Relaxed crystal structures

Tl2Cu2GeTe4 (Fmm2), relaxed in HSEsol:
{"group": "Fmm2", "cell": {"a": 11.584, "b": 11.907, "c": 6.974}, "sites": [["Tl", "8b", 0.25, 0.25, 0], ["Cu", "8d", 0.1149, 0, 0.0857], ["Ge", "4a", 0, 0, 0.5017], ["Te", "8c", 0, 0.1663, 0.2583], ["Te", "8d", 0.1749, 0, 0.7336]]}

Tl2CdGeTe4 (I-42m), relaxed in HSEsol:
{"group": "I-42m", "cell": {"a": 8.369, "c": 7.048}, "sites": [["Tl", "4c", 0, 0.5, 0], ["Ge", "2a", 0, 0, 0], ["Cd", "2b", 0, 0, 0.5], ["Te", "8i", 0.1739, 0.1739, 0.2244]]}

TlAlTe2 (I4/mcm), relaxed in HSEsol:
{"group": "I4/mcm", "cell": {"a": 8.437, "c": 6.757}, "sites": [["Tl", "4a", 0, 0, 0.25], ["Al", "4b", 0, 0.5, 0.25], ["Te", "8h", 0.1687, 0.6687, 0]]}

TlAlSiTe4 (I222), relaxed in HSEsol:
{"group": "I222", "cell": {"a": 8.384, "b": 8.438, "c": 6.541}, "sites": [["Tl", "2d", 0, 0.5, 0], ["Si", "2a", 0, 0, 0], ["Al", "2c", 0, 0, 0.5], ["Te", "8k", 0.1665, 0.1649, 0.2381]]}

TlAlSi2Te6 (P1), relaxed in HSEsol:
{"group": "P1", "cell": {"a": 6.996, "b": 6.913, "c": 7.112, "alpha": 97.21, "beta": 101.54, "gamma": 101.09}, "sites": [["Tl", "1a", 0, 0, 0], ["Al", "1a", 0.1535, 0.4124, 0.5195], ["Si", "1a", 0.5631, 0.1321, 0.3718], ["Si", "1a", 0.4116, 0.5635, 0.0947], ["Te", "1a", 0.4009, 0.6946, 0.7846], ["Te", "1a", 0.8236, 0.3552, 0.6419], ["Te", "1a", 0.6891, 0.8144, 0.3377], ["Te", "1a", 0.5165, 0.2355, 0.0423], ["Te", "1a", 0.0769, 0.5159, 0.1747], ["Te", "1a", 0.242, 0.0639, 0.478]]}

TlAl3Te5 (Cm), relaxed in HSEsol:
{"group": "Cm", "cell": {"a": 18.432, "b": 4.157, "c": 8.214, "beta": 103.28}, "sites": [["Tl", "2a", 0.015, 0, 0.01], ["Te", "2a", -0.0315, 0, 0.5947], ["Te", "2a", 0.6311, 0, 0.9128], ["Te", "2a", 0.6218, 0, 0.3869], ["Te", "2a", 0.2979, 0, 0.7613], ["Te", "2a", 0.3108, 0, 0.2302], ["Al", "2a", 0.7068, 0, 0.6792], ["Al", "2a", 0.719, 0, 0.21], ["Al", "2a", 0.3822, 0, 0.5444]]}

TlAlSiTe4 (P2), relaxed in HSEsol:
{"group": "P2", "cell": {"a": 5.553, "b": 5.793, "c": 7.941, "beta": 112.51}, "sites": [["Tl", "1d", 0.5, 0.75, 0.5], ["Al", "1a", 0, 0.0358, 0], ["Si", "1c", 0.5, 0.5188, 0], ["Te", "2e", 0.3874, 0.2826, 0.2238], ["Te", "2e", 0.8553, 0.7692, 0.2131]]}

TlGaTe2 (I4/mcm), relaxed in HSEsol:
{"group": "I4/mcm", "cell": {"a": 8.395, "c": 6.776}, "sites": [["Tl", "4a", 0, 0, 0.25], ["Ga", "4b", 0, 0.5, 0.25], ["Te", "8h", 0.1696, 0.6696, 0]]}

TlSi2BTe6 (P1), relaxed in HSEsol:
{"group": "P1", "cell": {"a": 6.812, "b": 6.895, "c": 6.728, "alpha": 102.6, "beta": 98.54, "gamma": 99.06}, "sites": [["Tl", "1a", 0.985, 0.985, 0.97], ["B", "1a", 0.1107, 0.3875, 0.5491], ["Si", "1a", 0.537, 0.1326, 0.4021], ["Si", "1a", 0.3725, 0.536, 0.124], ["Te", "1a", 0.3213, 0.6443, 0.7921], ["Te", "1a", 0.8188, 0.3686, 0.6738], ["Te", "1a", 0.66, 0.8041, 0.3562], ["Te", "1a", 0.495, 0.2054, 0.0504], ["Te", "1a", 0.05, 0.491, 0.2547], ["Te", "1a", 0.1977, 0.0835, 0.506]]}

TlAlSi2Te6 (C2), relaxed in HSEsol:
{"group": "C2", "cell": {"a": 5.638, "b": 18.402, "c": 7.573, "beta": 108.62}, "sites": [["Tl", "2a", 0, 0, 0], ["Al", "2b", 0, 0.6023, 0.5], ["Si", "2b", 0, 0.4208, 0.5], ["Si", "2b", 0, 0.771, 0.5], ["Te", "4c", 0.1321, 0.5059, 0.2932], ["Te", "4c", 0.1629, 0.8452, 0.2816], ["Te", "4c", 0.18, 0.1916, 0.2876]]}

TlAlSi2Te6 (P312), relaxed in HSEsol:
{"group": "P312", "cell": {"a": 6.951, "c": 7.204}, "sites": [["Tl", "1f", "2/3", "1/3", 0.5], ["Al", "1d", "1/3", "2/3", 0.5], ["Si", "2g", 0, 0, 0.6592], ["Te", "6l", 0.3311, 0.9739, 0.7547]]}
